Relaxed structures from a DFT study of these cases:
- trichloro(cyclopentadienyl)hafnium adsorbed on a full inhibitor layer of bis(dimethylamino)dimethylsilane (bound by SiMe2(NMe2)2 → SiC6H17N2* + ½ H2; 1.9 per nm²) on bare Ru(0001)
- the reaction HfCpCl3 → Hf(C5H5)Cl2* + Cl* (HfCpCl3 = trichloro(cyclopentadienyl)hafnium) at a full inhibitor layer of bis(dimethylamino)dimethylsilane (bound by SiMe2(NMe2)2 → SiC6H17N2* + ½ H2; 1.9 per nm²) on bare Ru(0001)
- the reaction HfCpCl3 → C5H4Cl3Hf* + H* (by C-H scission; HfCpCl3 = trichloro(cyclopentadienyl)hafnium) at a full inhibitor layer of bis(dimethylamino)dimethylsilane (bound by SiMe2(NMe2)2 → SiC6H17N2* + ½ H2; 1.9 per nm²) on bare Ru(0001)
- the reaction [C6H17N2Si]* + HfCpCl3 → Cl* + [C6H17N2Si]Hf(C5H5)Cl2* (HfCpCl3 = trichloro(cyclopentadienyl)hafnium) at a full inhibitor layer of bis(dimethylamino)dimethylsilane (bound by SiMe2(NMe2)2 → SiC6H17N2* + ½ H2; 1.9 per nm²) on bare Ru(0001)
- trichloro(cyclopentadienyl)hafnium adsorbed on a full inhibitor layer of bis(dimethylamino)dimethylsilane (bound by SiMe2(NMe2)2 → SiC6H17N2* + ½ H2; 1.9 per nm²), less one molecule per cell, on bare Ru(0001)
- the reaction HfCpCl3 → Hf(C5H5)Cl2* + Cl* (HfCpCl3 = trichloro(cyclopentadienyl)hafnium) at a full inhibitor layer of bis(dimethylamino)dimethylsilane (bound by SiMe2(NMe2)2 → SiC6H17N2* + ½ H2; 1.9 per nm²), less one molecule per cell, on bare Ru(0001)

They can include metastable forms and reference structures, such as a clean host or a free molecule. Learned potentials proposed many of the starting structures, and made any amorphous part.

A slab (C23Cl3H56HfN6Ru100Si3), relaxed in r2SCAN+rVV10 with the first 50 atoms held:
192
Lattice="13.485 0 0 -6.7425 11.6784 0 0 0 30" pbc="T T F"
Ru 0 1.557 6
Ru 2.697 1.557 6
Ru 5.394 1.557 6
Ru 8.091 1.557 6
Ru 10.788 1.557 6
Ru -1.349 3.893 6
Ru 1.348 3.893 6
Ru 4.045 3.893 6
Ru 6.742 3.893 6
Ru 9.439 3.893 6
Ru -2.697 6.229 6
Ru 0 6.229 6
Ru 2.697 6.229 6
Ru 5.394 6.229 6
Ru 8.091 6.229 6
Ru -4.046 8.564 6
Ru -1.349 8.564 6
Ru 1.348 8.564 6
Ru 4.045 8.564 6
Ru 6.742 8.564 6
Ru -5.394 10.9 6
Ru -2.697 10.9 6
Ru 0 10.9 6
Ru 2.697 10.9 6
Ru 5.394 10.9 6
Ru 1.348 0.779 8.126
Ru 4.045 0.779 8.126
Ru 6.742 0.779 8.126
Ru 9.439 0.779 8.126
Ru 12.136 0.779 8.126
Ru 0 3.114 8.126
Ru 2.697 3.114 8.126
Ru 5.394 3.114 8.126
Ru 8.091 3.114 8.126
Ru 10.788 3.114 8.126
Ru -1.349 5.45 8.126
Ru 1.348 5.45 8.126
Ru 4.045 5.45 8.126
Ru 6.742 5.45 8.126
Ru 9.439 5.45 8.126
Ru -2.697 7.786 8.126
Ru 0 7.786 8.126
Ru 2.697 7.786 8.126
Ru 5.394 7.786 8.126
Ru 8.091 7.786 8.126
Ru -4.046 10.121 8.126
Ru -1.349 10.121 8.126
Ru 1.348 10.121 8.126
Ru 4.045 10.121 8.126
Ru 6.742 10.121 8.126
Ru 2.691 1.555 10.249
Ru 5.394 1.56 10.25
Ru 8.086 1.555 10.24
Ru 2.705 6.221 10.25
Ru 8.085 6.225 10.248
Ru -1.35 8.584 10.214
Ru -5.399 10.907 10.237
Ru 2.699 10.901 10.244
Ru 5.393 10.903 10.246
Ru -0.009 1.562 10.271
Ru 10.8 1.558 10.253
Ru -1.341 3.881 10.253
Ru 1.346 3.888 10.262
Ru 4.059 3.89 10.259
Ru 6.731 3.899 10.274
Ru 9.444 3.89 10.251
Ru -2.701 6.227 10.252
Ru 0.003 6.232 10.254
Ru 5.398 6.219 10.251
Ru -4.049 8.563 10.252
Ru 1.348 8.559 10.259
Ru 4.042 8.566 10.258
Ru 6.742 8.568 10.251
Ru -2.683 10.9 10.254
Ru -0.014 10.896 10.252
Ru 4.044 0.745 12.289
Ru 6.745 0.735 12.288
Ru 1.391 0.771 12.284
Ru 9.397 0.763 12.267
Ru 2.683 3.092 12.276
Ru 8.101 3.104 12.268
Ru 10.74 3.12 12.343
Ru -1.356 5.44 12.278
Ru 1.352 5.474 12.276
Ru 9.443 5.467 12.279
Ru -2.715 7.787 12.321
Ru 0.002 7.788 12.324
Ru 2.682 7.797 12.295
Ru 5.382 7.825 12.276
Ru 8.112 7.818 12.278
Ru -4.087 10.146 12.288
Ru 1.383 10.133 12.303
Ru 4.027 10.084 12.288
Ru 6.762 10.098 12.284
Ru 12.132 0.736 12.368
Ru 0.022 3.132 12.408
Ru 5.408 3.086 12.378
Ru 4.015 5.465 12.351
Ru 6.77 5.488 12.377
Ru -1.347 10.119 12.417
C -1.402 8.649 13.976
H -0.522 7.875 14.123
H -2.352 7.955 14.118
C 10.433 3.055 14.472
C 3.843 5.562 14.499
N 12.093 0.591 14.625
H -1.324 5.069 14.574
N 6.768 5.734 14.64
H 5.641 7.562 14.576
H 0.701 0.239 14.728
H 3.376 2.786 14.655
N 5.461 3.053 14.651
N -0.149 3.29 14.73
H 7.409 7.749 14.686
H 4.172 10.512 14.713
H 9.978 0.339 14.752
H 4.316 1.296 14.823
H 9.55 2.483 14.775
H 7.54 2.642 14.778
H 2.934 5.066 14.849
H 0.419 5.323 14.819
H 8.847 5.967 14.834
H 3.768 6.6 14.845
H 6.436 10.48 14.837
H 6.479 1.241 14.865
H 10.321 4.061 14.884
H -3.702 10.233 14.866
H 1.654 10.187 14.945
C 6.554 7.147 15.026
H 1.456 1.968 15.127
C 4.254 2.35 15.123
H 8.277 4.314 15.072
C -0.432 4.693 15.099
C 4.154 11.541 15.105
C 6.596 2.283 15.185
Si 11.917 2.291 15.174
Si 5.341 4.778 15.168
C 6.516 11.53 15.151
H 1.814 3.685 15.308
C 8.046 5.352 15.268
C 1.063 2.918 15.48
H 1.615 7.755 15.513
Si -1.299 9.115 15.81
H 0.525 11.266 15.778
C 1.145 10.379 15.908
C -3.541 10.614 15.883
H -3.915 11.646 15.902
H 6.478 7.249 16.116
H 4.158 2.392 16.219
H -0.601 4.795 16.182
N -2.129 10.58 16.228
H 4.144 11.483 16.201
H 6.555 11.562 16.249
H 6.624 2.313 16.285
N 0.34 9.252 16.328
H 8.022 5.529 16.351
H -1.723 6.704 16.406
H -3.166 7.693 16.535
C 1.149 8.053 16.468
H 0.871 2.867 16.561
H -4.163 10.026 16.58
C -2.089 7.68 16.729
H 1.921 10.593 16.658
H 0.547 7.218 16.831
C 11.858 2.223 17.061
C 5.405 4.769 17.057
H 1.958 8.228 17.188
H 10.879 1.844 17.367
H 5.368 5.801 17.418
H -0.867 1.596 17.533
H -1.537 3.228 17.484
H 4.526 4.263 17.465
H 6.293 4.301 17.487
H 4.496 0.486 17.597
Cl 4.886 9.078 17.614
C -1.909 11.122 17.56
H -1.948 7.761 17.811
H -0.849 11.091 17.814
H -2.466 10.573 18.338
Cl 8.116 7.602 18.603
Cl -5.94 11.241 19.038
Hf 6.509 9.154 19.299
H 3.735 8.127 20.335
H 5.827 6.523 20.837
C 4.666 8.422 20.794
C 5.767 7.578 21.057
H 4.403 10.618 21.074
C 5.02 9.738 21.18
C 6.802 8.37 21.621
C 6.337 9.703 21.703
H 7.781 8.016 21.906
H 6.897 10.551 22.063

A slab (C23Cl3H56HfN6Ru100Si3), relaxed in r2SCAN+rVV10 with the first 50 atoms held:
192
Lattice="13.485 0 0 -6.7425 11.6784 0 0 0 30" pbc="T T F"
Ru 0 1.557 6
Ru 2.697 1.557 6
Ru 5.394 1.557 6
Ru 8.091 1.557 6
Ru 10.788 1.557 6
Ru -1.349 3.893 6
Ru 1.348 3.893 6
Ru 4.045 3.893 6
Ru 6.742 3.893 6
Ru 9.439 3.893 6
Ru -2.697 6.229 6
Ru 0 6.229 6
Ru 2.697 6.229 6
Ru 5.394 6.229 6
Ru 8.091 6.229 6
Ru -4.046 8.564 6
Ru -1.349 8.564 6
Ru 1.348 8.564 6
Ru 4.045 8.564 6
Ru 6.742 8.564 6
Ru -5.394 10.9 6
Ru -2.697 10.9 6
Ru 0 10.9 6
Ru 2.697 10.9 6
Ru 5.394 10.9 6
Ru 1.348 0.779 8.126
Ru 4.045 0.779 8.126
Ru 6.742 0.779 8.126
Ru 9.439 0.779 8.126
Ru 12.136 0.779 8.126
Ru 0 3.114 8.126
Ru 2.697 3.114 8.126
Ru 5.394 3.114 8.126
Ru 8.091 3.114 8.126
Ru 10.788 3.114 8.126
Ru -1.349 5.45 8.126
Ru 1.348 5.45 8.126
Ru 4.045 5.45 8.126
Ru 6.742 5.45 8.126
Ru 9.439 5.45 8.126
Ru -2.697 7.786 8.126
Ru 0 7.786 8.126
Ru 2.697 7.786 8.126
Ru 5.394 7.786 8.126
Ru 8.091 7.786 8.126
Ru -4.046 10.121 8.126
Ru -1.349 10.121 8.126
Ru 1.348 10.121 8.126
Ru 4.045 10.121 8.126
Ru 6.742 10.121 8.126
Ru 2.693 1.556 10.249
Ru 5.394 1.559 10.248
Ru 8.088 1.554 10.238
Ru -1.35 8.584 10.215
Ru -5.399 10.906 10.241
Ru -0.013 10.895 10.249
Ru 2.698 10.898 10.243
Ru 5.393 10.903 10.247
Ru -0.009 1.561 10.269
Ru 10.801 1.559 10.252
Ru -1.343 3.879 10.254
Ru 1.347 3.889 10.256
Ru 4.059 3.893 10.261
Ru 6.73 3.902 10.27
Ru 9.444 3.89 10.257
Ru -2.702 6.226 10.252
Ru 0.002 6.232 10.255
Ru 2.704 6.222 10.251
Ru 5.398 6.218 10.252
Ru 8.086 6.226 10.251
Ru -4.048 8.563 10.254
Ru 1.348 8.561 10.259
Ru 4.042 8.566 10.26
Ru 6.743 8.569 10.252
Ru -2.683 10.902 10.254
Ru 6.745 0.725 12.279
Ru 1.389 0.767 12.283
Ru 4.041 0.754 12.293
Ru 9.399 0.763 12.266
Ru 2.694 3.085 12.273
Ru 8.102 3.107 12.265
Ru -1.353 5.442 12.274
Ru 1.349 5.477 12.276
Ru 9.442 5.471 12.283
Ru -2.712 7.783 12.326
Ru 0.001 7.788 12.326
Ru 2.682 7.801 12.299
Ru 5.381 7.824 12.28
Ru 8.114 7.82 12.279
Ru -4.089 10.146 12.293
Ru 1.383 10.134 12.301
Ru 4.023 10.085 12.287
Ru 6.76 10.101 12.286
Ru 12.13 0.741 12.372
Ru 0.031 3.128 12.396
Ru 5.404 3.082 12.374
Ru 10.747 3.129 12.35
Ru 4.015 5.456 12.353
Ru 6.772 5.493 12.383
Ru -1.345 10.117 12.416
C -1.402 8.651 13.982
H -0.519 7.882 14.13
H -2.349 7.958 14.13
H 7.702 2.97 14.509
C 10.522 3.178 14.49
C 3.821 5.435 14.504
H 5.446 7.495 14.495
N 12.036 0.623 14.648
N 5.595 3.026 14.636
H 9.906 0.529 14.693
H 6.92 1.397 14.698
N -0.034 3.229 14.709
H -1.074 5.091 14.696
N 6.726 5.778 14.667
H 7.188 7.841 14.7
H -3.642 10.261 14.743
H 3.981 10.64 14.714
H 0.607 0.102 14.821
H 9.62 2.673 14.844
H 2.959 4.839 14.809
H 0.69 5.214 14.78
H 4.713 1.128 14.881
H 1.498 1.782 14.917
H 3.579 2.483 14.93
H 10.479 4.207 14.862
H 8.76 6.236 14.926
H 3.637 6.444 14.892
H 6.226 10.435 14.879
C 6.887 2.446 15.017
C 6.37 7.176 15.005
C -0.175 4.638 15.133
H 1.413 10.859 15.121
C 4.032 11.672 15.092
C 4.564 2.154 15.24
Si 11.971 2.34 15.179
H 1.97 3.443 15.237
H 8.379 4.535 15.171
Si 5.356 4.73 15.175
C 6.38 11.473 15.209
C 8.02 5.541 15.343
H 1.912 8.382 15.31
C 1.175 2.714 15.376
Si -1.271 9.112 15.818
C -3.59 10.566 15.797
H -3.944 11.604 15.849
H 7.06 2.488 16.104
H 6.22 7.297 16.088
C 0.929 10.753 16.107
H -0.226 4.722 16.229
H 0.152 11.513 16.177
H 3.963 11.644 16.189
H 4.639 2.15 16.337
C 1.357 8.396 16.264
N 0.352 9.441 16.288
N -2.23 10.472 16.289
H 6.391 11.505 16.307
H 7.937 5.72 16.423
H 0.902 7.412 16.399
H -4.297 9.945 16.373
H 1.024 2.577 16.456
H -1.335 6.676 16.488
H -2.921 7.434 16.543
C -1.859 7.595 16.756
H 1.682 10.947 16.885
H 4.936 9.364 16.979
C 11.922 2.31 17.068
C 5.428 4.674 17.062
H 2.08 8.546 17.078
H 10.936 1.96 17.386
H -1.463 3.325 17.461
H 6.211 4.029 17.469
H 4.472 4.338 17.469
H 5.614 5.677 17.454
H -0.805 1.694 17.558
C -2.15 10.884 17.683
H 4.27 0.249 17.785
H -1.756 7.742 17.835
C 4.764 9.415 18.045
H -1.127 10.799 18.05
H -2.802 10.281 18.336
Cl 7.94 7.921 18.398
H 4.649 11.606 18.44
H 4.757 7.269 18.648
C 4.605 10.594 18.811
C 4.669 8.308 18.925
Cl -5.747 11.571 18.922
Hf 6.729 9.555 19.552
C 4.463 8.802 20.232
C 4.428 10.217 20.163
H 4.314 10.89 21
H 4.378 8.211 21.131
Cl 7.353 9.283 21.783

A slab (C18H51N6Ru100Si3), relaxed in r2SCAN+rVV10 with the first 50 atoms held:
178
Lattice="13.485 0 0 -6.7425 11.6784 0 0 0 25" pbc="T T F"
Ru 0 1.557 6
Ru 2.697 1.557 6
Ru 5.394 1.557 6
Ru 8.091 1.557 6
Ru 10.788 1.557 6
Ru -1.349 3.893 6
Ru 1.348 3.893 6
Ru 4.045 3.893 6
Ru 6.742 3.893 6
Ru 9.439 3.893 6
Ru -2.697 6.229 6
Ru 0 6.229 6
Ru 2.697 6.229 6
Ru 5.394 6.229 6
Ru 8.091 6.229 6
Ru -4.046 8.564 6
Ru -1.349 8.564 6
Ru 1.348 8.564 6
Ru 4.045 8.564 6
Ru 6.742 8.564 6
Ru -5.394 10.9 6
Ru -2.697 10.9 6
Ru 0 10.9 6
Ru 2.697 10.9 6
Ru 5.394 10.9 6
Ru 1.348 0.779 8.126
Ru 4.045 0.779 8.126
Ru 6.742 0.779 8.126
Ru 9.439 0.779 8.126
Ru 12.136 0.779 8.126
Ru 0 3.114 8.126
Ru 2.697 3.114 8.126
Ru 5.394 3.114 8.126
Ru 8.091 3.114 8.126
Ru 10.788 3.114 8.126
Ru -1.349 5.45 8.126
Ru 1.348 5.45 8.126
Ru 4.045 5.45 8.126
Ru 6.742 5.45 8.126
Ru 9.439 5.45 8.126
Ru -2.697 7.786 8.126
Ru 0 7.786 8.126
Ru 2.697 7.786 8.126
Ru 5.394 7.786 8.126
Ru 8.091 7.786 8.126
Ru -4.046 10.121 8.126
Ru -1.349 10.121 8.126
Ru 1.348 10.121 8.126
Ru 4.045 10.121 8.126
Ru 6.742 10.121 8.126
Ru 2.693 1.556 10.249
Ru 8.087 1.555 10.238
Ru 2.704 6.222 10.247
Ru -1.35 8.583 10.214
Ru 6.744 8.567 10.25
Ru -5.399 10.906 10.237
Ru 2.697 10.9 10.244
Ru 5.393 10.903 10.245
Ru -0.009 1.561 10.271
Ru 5.395 1.561 10.25
Ru 10.802 1.558 10.254
Ru -1.343 3.88 10.254
Ru 1.345 3.888 10.257
Ru 4.057 3.891 10.261
Ru 6.729 3.903 10.274
Ru 9.444 3.89 10.258
Ru -2.702 6.226 10.253
Ru 0.001 6.23 10.254
Ru 5.399 6.219 10.253
Ru 8.086 6.224 10.251
Ru -4.047 8.563 10.251
Ru 1.347 8.562 10.259
Ru 4.041 8.566 10.258
Ru -2.681 10.901 10.254
Ru -0.014 10.895 10.251
Ru 6.745 0.726 12.283
Ru 1.393 0.768 12.281
Ru 4.043 0.754 12.295
Ru 9.401 0.761 12.265
Ru 2.691 3.084 12.275
Ru 8.1 3.109 12.267
Ru -1.357 5.441 12.276
Ru 1.349 5.474 12.274
Ru 4.014 5.459 12.348
Ru 9.442 5.468 12.285
Ru -2.711 7.788 12.323
Ru -0.002 7.787 12.323
Ru 2.681 7.799 12.295
Ru 5.382 7.824 12.276
Ru 8.118 7.819 12.276
Ru -4.087 10.146 12.288
Ru 1.381 10.133 12.301
Ru 4.023 10.086 12.286
Ru 6.764 10.098 12.281
Ru 12.132 0.733 12.374
Ru 0.025 3.127 12.399
Ru 5.4 3.09 12.378
Ru 10.746 3.117 12.354
Ru 6.771 5.499 12.389
Ru -1.345 10.115 12.417
C -1.397 8.656 13.994
H -0.521 7.876 14.128
H -2.346 7.969 14.142
H 7.698 3.042 14.503
C 10.497 3.079 14.498
C 3.811 5.485 14.494
H 5.44 7.534 14.497
N 12.097 0.573 14.646
N 5.591 3.069 14.643
H 6.939 1.46 14.724
N -0.073 3.242 14.7
H -1.193 5.059 14.654
N 6.718 5.815 14.684
H 7.18 7.877 14.695
H 4.096 10.547 14.693
H 0.694 0.141 14.767
H 9.979 0.409 14.821
H 9.61 2.527 14.823
H 2.939 4.915 14.819
H 0.564 5.254 14.805
H -3.636 10.235 14.806
H 6.373 10.425 14.821
H 4.712 1.168 14.865
H 10.404 4.095 14.894
H 8.752 6.273 14.934
H 3.65 6.503 14.869
H 1.477 1.833 15.013
H 3.583 2.522 14.994
C 6.894 2.513 15.025
C 6.363 7.216 15.008
H 1.424 10.853 15.023
H 1.946 3.52 15.104
C -0.289 4.644 15.121
C 4.139 11.557 15.13
Si 11.976 2.284 15.183
H 8.37 4.581 15.234
Si 5.337 4.773 15.18
H 1.909 8.365 15.239
C 6.488 11.463 15.166
C 4.579 2.184 15.257
C 1.165 2.811 15.368
C 8.009 5.592 15.369
Si -1.228 9.126 15.821
C -3.547 10.586 15.84
H -3.884 11.632 15.851
C 0.968 10.771 16.026
H 7.072 2.58 16.11
H 6.206 7.348 16.09
H 0.189 11.53 16.096
H -0.389 4.718 16.214
C 1.407 8.416 16.221
H 4.153 11.457 16.224
H 4.694 2.15 16.35
N 0.402 9.462 16.261
N -2.179 10.49 16.301
H 6.512 11.465 16.265
H 7.921 5.804 16.443
H 0.961 7.439 16.421
H 1.058 2.808 16.462
H -1.302 6.693 16.494
H -4.25 10.005 16.464
H -2.866 7.476 16.648
C -1.79 7.621 16.794
H 1.741 10.991 16.775
H 2.176 8.596 16.984
C 11.963 2.222 17.07
C 5.36 4.727 17.064
H 11.011 1.804 17.405
H 4.485 4.187 17.434
H -0.726 1.631 17.526
H -1.464 3.23 17.488
H 6.248 4.26 17.499
H 5.29 5.743 17.464
C -2.053 10.937 17.678
H 4.411 0.316 17.761
H -1.614 7.765 17.863
H -1.025 10.824 18.026
H -2.708 10.374 18.362

A slab (C18H51N6Ru100Si3), relaxed in r2SCAN+rVV10 with the first 50 atoms held:
178
Lattice="13.485 0 0 -6.7425 11.6784 0 0 0 25" pbc="T T F"
Ru 0 1.557 6
Ru 2.697 1.557 6
Ru 5.394 1.557 6
Ru 8.091 1.557 6
Ru 10.788 1.557 6
Ru -1.349 3.893 6
Ru 1.348 3.893 6
Ru 4.045 3.893 6
Ru 6.742 3.893 6
Ru 9.439 3.893 6
Ru -2.697 6.229 6
Ru 0 6.229 6
Ru 2.697 6.229 6
Ru 5.394 6.229 6
Ru 8.091 6.229 6
Ru -4.046 8.564 6
Ru -1.349 8.564 6
Ru 1.348 8.564 6
Ru 4.045 8.564 6
Ru 6.742 8.564 6
Ru -5.394 10.9 6
Ru -2.697 10.9 6
Ru 0 10.9 6
Ru 2.697 10.9 6
Ru 5.394 10.9 6
Ru 1.348 0.779 8.126
Ru 4.045 0.779 8.126
Ru 6.742 0.779 8.126
Ru 9.439 0.779 8.126
Ru 12.136 0.779 8.126
Ru 0 3.114 8.126
Ru 2.697 3.114 8.126
Ru 5.394 3.114 8.126
Ru 8.091 3.114 8.126
Ru 10.788 3.114 8.126
Ru -1.349 5.45 8.126
Ru 1.348 5.45 8.126
Ru 4.045 5.45 8.126
Ru 6.742 5.45 8.126
Ru 9.439 5.45 8.126
Ru -2.697 7.786 8.126
Ru 0 7.786 8.126
Ru 2.697 7.786 8.126
Ru 5.394 7.786 8.126
Ru 8.091 7.786 8.126
Ru -4.046 10.121 8.126
Ru -1.349 10.121 8.126
Ru 1.348 10.121 8.126
Ru 4.045 10.121 8.126
Ru 6.742 10.121 8.126
Ru 10.79 1.574 10.229
Ru 1.35 3.893 10.244
Ru 2.704 6.232 10.245
Ru 5.397 6.22 10.248
Ru -4.047 8.552 10.222
Ru -1.348 8.565 10.242
Ru 6.75 8.572 10.246
Ru -5.391 10.889 10.245
Ru -2.701 10.884 10.249
Ru 5.393 10.906 10.246
Ru -0.003 1.558 10.263
Ru 2.696 1.564 10.252
Ru 5.397 1.562 10.272
Ru 8.089 1.554 10.257
Ru -1.35 3.893 10.251
Ru 4.057 3.892 10.263
Ru 6.732 3.906 10.277
Ru 9.442 3.897 10.255
Ru -2.697 6.226 10.256
Ru -0.006 6.228 10.257
Ru 8.085 6.224 10.259
Ru 1.349 8.565 10.256
Ru 4.037 8.574 10.25
Ru -0.005 10.902 10.253
Ru 2.697 10.907 10.258
Ru 4.045 0.733 12.299
Ru 6.755 0.73 12.291
Ru 1.361 0.757 12.311
Ru 9.447 0.789 12.331
Ru 12.123 0.788 12.326
Ru 0.038 3.142 12.294
Ru 2.672 3.113 12.285
Ru 8.1 3.133 12.289
Ru -1.352 5.446 12.306
Ru 3.994 5.441 12.32
Ru 1.319 5.471 12.292
Ru 9.46 5.457 12.293
Ru -2.692 7.776 12.296
Ru 0.01 7.784 12.297
Ru 2.665 7.816 12.293
Ru 5.387 7.824 12.286
Ru 8.126 7.816 12.271
Ru -4.077 10.138 12.34
Ru -1.302 10.104 12.294
Ru 1.342 10.121 12.311
Ru 4.035 10.101 12.293
Ru 6.712 10.114 12.289
Ru 5.411 3.092 12.387
Ru 10.801 3.114 12.377
Ru 6.751 5.505 12.389
C 10.867 1.757 14.048
C -4.054 11.37 14.075
H 3.611 0.323 14.224
H 11.721 0.992 14.213
H 1.834 0.383 14.337
H 9.926 1.145 14.26
H 5.092 7.451 14.292
C 3.63 5.26 14.438
H 7.763 3.189 14.465
N 6.531 5.885 14.642
H 6.804 7.986 14.636
H 0.218 2.513 14.675
N 5.635 3.09 14.655
H 2.869 4.501 14.68
H -3.3 8.022 14.69
H 6.844 10.837 14.724
H 7.093 1.571 14.785
H 3.256 6.199 14.863
C 6.024 7.256 14.871
H -1.825 8.952 14.942
C 6.987 2.636 15.022
H 8.493 6.534 15.01
H 4.959 1.164 15.121
H 3.672 2.391 15.104
H -1.4 4.847 15.066
Si 5.228 4.765 15.158
H 10.358 5.1 15.153
H 8.239 4.816 15.323
C 4.709 2.191 15.381
C 7.79 5.799 15.413
C -2.805 8.726 15.374
C -2.3 4.581 15.635
Si -3.872 10.243 15.6
Si 11.063 2.719 15.678
C 0.308 2.559 15.771
H 5.942 9.806 15.83
C 6.802 10.485 15.764
H 5.731 7.409 15.92
H 1.128 1.881 16.045
H 0.617 3.585 16.035
H 9.861 0.227 16.144
H 7.19 2.776 16.09
N -5.461 9.802 16.132
H -2.635 8.211 16.326
N -0.932 2.159 16.406
H 6.572 11.36 16.393
H 4.83 2.302 16.464
H 7.616 6.022 16.473
H -2.166 4.977 16.649
H -1.145 10.4 16.551
N 9.741 2.259 16.698
C 9.46 0.854 16.941
N -3.098 11.099 16.903
H 8.377 0.678 16.992
C 5.243 4.799 17.044
C -1.714 10.954 17.298
H 5.511 0.256 17.419
H 4.321 4.363 17.433
H 5.276 5.831 17.404
H 7.113 8.404 17.416
C 7.918 9.149 17.423
H 1.846 0.304 17.499
H 9.379 4.152 17.535
H 6.084 4.271 17.5
H -4.637 8.636 17.676
C 2.896 0.277 17.792
H 3.27 1.313 17.79
C 9.246 3.096 17.77
H 9.894 0.505 17.891
C -0.82 2.205 17.852
H 8.173 2.919 17.93
H -0.005 1.553 18.189
H -0.602 3.218 18.235
H 7.695 9.859 18.235
H 11.746 1.854 18.32
H -1.618 10.428 18.26
H 9.743 2.894 18.732
H -3.798 11.597 18.831
